Relaxed structures from a DFT study of these cases:
- the reaction N-H* + SiMe3(NMe2) → N-SiMe3* + HNMe2 (SiMe3(NMe2) = (dimethylamino)trimethylsilane) on amorphous Si3N4 with 4.3 NH2 and 4.3 NH per nm²
- (dimethylamino)trimethylsilane adsorbed on amorphous Si3N4 with 4.3 NH2 and 4.3 NH per nm²

They can include metastable forms and reference structures, such as a clean host or a free molecule. Learned potentials proposed many of the starting structures, and made any amorphous part.

A slab (C3H36N46Si32), relaxed in r2SCAN+rVV10 with the first 39 atoms held:
117
Lattice="10.7284 0 0 0.5929 10.8538 0 0 0 30" pbc="T T F"
H 2.188 4.547 6
H 5.754 2.33 6.18
H 10.494 4.26 6.169
H 3.997 7.335 6.398
H 6.981 8.052 6.418
H 3.483 2.948 6.589
H 6.258 10.457 6.727
H 5.228 4.858 6.786
Si 1.007 4.578 6.898
H 1.956 8.568 7.009
H 10.335 1.802 7.178
N 3.734 6.919 7.282
Si 5.192 1.868 7.478
N 3.711 2.662 7.536
N 8.811 6.255 7.483
H 2.967 10.382 7.474
N 5.474 0.144 7.553
H 8.732 0.884 7.606
H 11.187 8.916 7.608
N 0.959 6.191 7.706
Si 7.428 7.49 7.714
N 8.138 0.096 7.828
Si 4.791 5.75 7.882
Si 2.231 7.385 7.867
N 10.335 8.554 8.019
N 1.193 3.546 8.275
Si 10.277 6.88 8.401
N 3.258 10.443 8.433
Si 10.619 2.415 8.501
N 6.178 6.616 8.522
Si 6.696 0.455 8.708
N 6.376 2.136 8.839
Si 2.89 3.427 8.774
Si 9.291 9.658 8.783
Si 8.696 4.95 8.914
N 7.897 8.588 8.904
N 9.094 3.269 8.985
N 3.942 4.813 9.137
N 2.371 7.853 9.543
Si 2.256 0.797 9.611
N 0.536 1.143 9.566
Si 3.472 9.263 9.637
Si 7.492 3.032 9.843
N 9.799 5.966 9.788
N 7.275 4.749 9.897
N 3.077 2.261 9.994
N 4.975 8.64 9.985
Si 6.625 8.93 10.012
Si 6.409 6.203 10.22
N 7.102 10.533 10.341
N 9.649 10.521 10.302
Si 3.916 5.083 10.822
N 3.398 10.564 10.809
Si 10.523 0.265 10.898
Si 1.996 7.071 11.108
N 4.997 6.275 11.232
N 6.941 7.639 11.153
N 2.299 5.342 11.273
Si 10.052 5.746 11.449
N 7.771 2.462 11.465
Si 8.434 10.301 11.49
Si 3.641 2.437 11.621
N 4.633 3.778 11.608
Si 4.768 7.95 11.619
N 0.962 9.677 11.609
N 10.53 4.11 11.826
N 0.41 7.043 11.756
N 3.072 8.019 12.136
N 4.72 1.245 12.228
N 10.451 1.349 12.275
Si 9.421 2.782 12.273
N 8.975 8.825 12.311
Si 4.325 10.703 12.277
Si 1.467 4.26 12.398
Si 10.644 8.556 12.403
Si 6.426 1.743 12.531
H 5.035 4.046 12.498
N 8.739 6.037 12.504
N 2.208 2.682 12.573
Si 7.902 7.499 12.57
N 5.211 9.281 12.689
Si 2.135 9.358 12.846
N 7.275 0.288 12.859
H 6.174 9.554 12.859
Si 1.243 1.4 13.23
H 8.534 5.302 13.173
N 2.907 10.833 13.326
H 8.147 10.834 13.778
N 6.216 2.748 13.897
N 8.986 3.239 13.89
N 0.846 8.799 13.87
N 1.626 4.977 13.951
H 6.111 7.898 14.034
H 6.808 3.535 14.108
H 1.396 5.954 14.051
N 7.056 7.53 14.061
H 8.463 2.556 14.426
H 5.325 2.766 14.365
H 9.823 3.461 14.419
H 0.939 8.146 14.635
N 0.758 1.851 14.829
H 1.338 4.44 14.756
H 9.902 6.55 15.118
H 10.697 1.323 15.18
H 9.254 9.582 15.301
H 1.511 1.761 15.501
H 8.746 5.383 15.738
Si 7.735 7.65 15.659
C 9.113 6.405 15.861
H 7.656 10.127 15.871
C 8.43 9.361 15.987
H 5.957 6.297 16.733
H 5.52 8.005 16.707
H 9.562 6.491 16.854
C 6.348 7.309 16.861
H 8.821 9.444 17.005
H 6.68 7.415 17.896

A slab (C5H43N47Si32), relaxed in r2SCAN+rVV10 with the first 39 atoms held:
127
Lattice="10.7284 0 0 0.5929 10.8538 0 0 0 30" pbc="T T F"
H 2.188 4.547 6
H 5.754 2.33 6.18
H 10.494 4.26 6.169
H 3.997 7.335 6.398
H 6.981 8.052 6.418
H 3.483 2.948 6.589
H 6.258 10.457 6.727
H 5.228 4.858 6.786
Si 1.007 4.578 6.898
H 1.956 8.568 7.009
H 10.335 1.802 7.178
N 3.734 6.919 7.282
Si 5.192 1.868 7.478
N 3.711 2.662 7.536
N 8.811 6.255 7.483
H 2.967 10.382 7.474
N 5.474 0.144 7.553
H 8.732 0.884 7.606
H 11.187 8.916 7.608
N 0.959 6.191 7.706
Si 7.428 7.49 7.714
N 8.138 0.096 7.828
Si 4.791 5.75 7.882
Si 2.231 7.385 7.867
N 10.335 8.554 8.019
N 1.193 3.546 8.276
Si 10.277 6.88 8.401
N 3.258 10.443 8.433
Si 10.619 2.415 8.501
N 6.178 6.616 8.522
Si 6.696 0.455 8.708
N 6.376 2.136 8.84
Si 2.89 3.427 8.774
Si 9.291 9.658 8.783
Si 8.696 4.95 8.914
N 7.897 8.588 8.904
N 9.094 3.269 8.985
N 3.942 4.813 9.137
N 2.371 7.853 9.543
Si 2.254 0.796 9.613
N 0.533 1.136 9.564
Si 3.483 9.261 9.635
Si 7.497 3.029 9.836
N 9.806 5.958 9.787
N 7.271 4.738 9.886
N 3.074 2.261 9.995
N 4.979 8.642 10.032
Si 6.643 8.909 10.04
Si 6.425 6.199 10.215
N 7.096 10.527 10.343
N 9.639 10.517 10.322
Si 3.914 5.105 10.82
N 3.408 10.562 10.81
Si 10.518 0.266 10.903
Si 1.957 7.074 11.109
N 7.054 7.58 11.079
N 5.011 6.285 11.241
N 2.288 5.351 11.269
N 7.789 2.458 11.457
Si 10.032 5.742 11.45
Si 8.413 10.335 11.513
Si 3.65 2.451 11.617
N 4.629 3.796 11.594
Si 4.705 7.938 11.638
N 0.951 9.679 11.622
N 10.531 4.113 11.836
N 11.099 7.058 11.767
N 4.735 1.269 12.231
N 3.031 7.994 12.156
N 10.479 1.355 12.276
Si 9.432 2.776 12.279
Si 4.37 10.707 12.253
Si 1.468 4.265 12.399
Si 10.614 8.577 12.434
N 8.93 8.861 12.389
Si 6.443 1.777 12.534
H 5.069 4.055 12.468
N 8.705 6.001 12.5
N 2.224 2.694 12.579
Si 7.894 7.488 12.553
N 5.279 9.283 12.608
Si 2.132 9.364 12.846
N 7.376 0.395 12.901
Si 1.27 1.401 13.228
H 8.624 5.32 13.248
N 2.945 10.825 13.324
H 5.46 9.095 13.586
H 7.753 10.647 13.686
N 6.199 2.827 13.865
N 8.995 3.202 13.91
N 0.844 8.817 13.887
N 1.618 4.978 13.959
N 6.984 7.473 14.008
H 6.869 3.53 14.133
H 1.299 5.931 14.067
H 5.293 2.912 14.295
H 8.528 2.453 14.411
H 9.841 3.413 14.431
H 6.919 6.599 14.508
H 0.941 8.154 14.642
H 1.341 4.406 14.745
H 7.037 8.253 14.657
N 0.796 1.848 14.833
H 10.733 1.324 15.186
H 9.453 10.822 15.176
H 5.193 10.79 15.297
H 1.554 1.751 15.499
H 6.125 0.784 15.566
H 9.257 7.808 15.696
C 5.434 0.06 15.998
H 4.935 8.482 15.992
C 8.721 0.126 16.249
N 6.685 9.632 16.234
H 8.323 1.13 16.416
H 9.708 0.075 16.719
C 5.721 8.657 16.736
C 9.086 7.994 16.759
H 5.014 0.492 16.921
H 6.208 7.7 16.933
Si 8.256 9.647 17.016
H 8.519 7.153 17.163
H 10.058 8.001 17.261
H 5.233 8.991 17.664
C 8.075 9.98 18.852
H 6.975 0.077 19.036
H 7.498 9.196 19.349
H 9.051 10.029 19.342
